Relaxed point defects in SrPt3Al2 (P6/mmm)

Each is one defect in a periodic cell, named by the atoms that it adds and removes. Nearby atoms may have rearranged, and its site needn't be the most stable one. Unless it was free, the lattice is the bulk crystal's, which may come from another functional.

One Pt vacancy (Al18Pt26Sr9), relaxed in r2SCAN:
53
Lattice="-8.535 -4.9277 0 8.535 -4.9277 0 0 0 11.7075" pbc="T T T"
Al 2.845 -8.188 0.047
Al 2.845 -1.668 0.047
Pt -1.423 -7.392 1.951
Pt 1.448 -7.354 1.951
Pt 4.242 -7.354 1.951
Pt -0.09 -4.928 1.951
Pt 5.78 -4.928 1.951
Pt -1.423 -2.464 1.951
Pt 1.448 -2.501 1.951
Pt 4.242 -2.501 1.951
Al -2.838 -8.205 3.914
Al 2.845 -8.188 3.855
Al -0.007 -6.578 3.914
Sr -2.84 -4.928 3.931
Sr 2.845 -4.928 3.915
Sr 8.53 -4.928 3.931
Al -0.007 -3.278 3.914
Al 2.845 -1.668 3.855
Al -2.838 -1.65 3.914
Pt -5.69 -4.928 5.715
Pt -1.423 -7.392 5.873
Pt 1.428 -7.396 5.862
Pt 0.005 -4.928 5.854
Pt 5.685 -4.928 5.854
Pt -4.273 -2.468 5.862
Pt -1.423 -2.464 5.873
Pt 1.428 -2.46 5.862
Pt 4.262 -2.46 5.862
Al 0.025 -6.574 7.805
Al 5.665 -6.574 7.805
Al -5.69 -6.475 7.805
Sr -2.819 -4.928 7.805
Sr 2.845 -4.928 7.805
Sr 8.509 -4.928 7.805
Al -5.69 -3.381 7.805
Al 0.025 -3.282 7.805
Al 5.665 -3.282 7.805
Pt -1.423 -7.392 9.737
Pt 1.428 -7.396 9.748
Pt -4.273 -2.468 9.748
Pt -1.423 -2.464 9.737
Pt 1.428 -2.46 9.748
Pt 4.262 -2.46 9.748
Pt 0.005 -4.928 9.756
Pt 5.685 -4.928 9.756
Pt -5.69 -4.928 9.895
Al -2.838 -8.205 11.696
Al -0.007 -6.578 11.696
Sr -2.84 -4.928 11.679
Sr 2.845 -4.928 11.695
Sr 8.53 -4.928 11.679
Al -0.007 -3.278 11.696
Al -2.838 -1.65 11.696
